Relaxed crystal structures

NbRuH6 (Fm-3m), relaxed in PBE:
{"group": "Fm-3m", "cell": {"a": 7.029}, "sites": [["Ru", "4a", 0, 0, 0], ["Nb", "4b", 0.5, 0.5, 0.5], ["H", "24e", 0.2366, 0, 0]]}

MoH (Fm-3m), relaxed in PBE:
{"group": "Fm-3m", "cell": {"a": 4.132}, "sites": [["Mo", "4a", 0, 0, 0], ["H", "4b", 0.5, 0.5, 0.5]]}

NbH (Fm-3m), relaxed in r2SCAN:
{"group": "Fm-3m", "cell": {"a": 4.311}, "sites": [["Nb", "4a", 0, 0, 0], ["H", "4b", 0.5, 0.5, 0.5]]}

HfH2 (Fm-3m), relaxed in r2SCAN:
{"group": "Fm-3m", "cell": {"a": 4.702}, "sites": [["Hf", "4a", 0, 0, 0], ["H", "8c", 0.25, 0.25, 0.25]]}

PdH (P63mc), relaxed in r2SCAN:
{"group": "P6_3mc", "cell": {"a": 2.935, "c": 5.006}, "sites": [["Pd", "2b", "1/3", "2/3", 0], ["H", "2b", "1/3", "2/3", 0.3608]]}
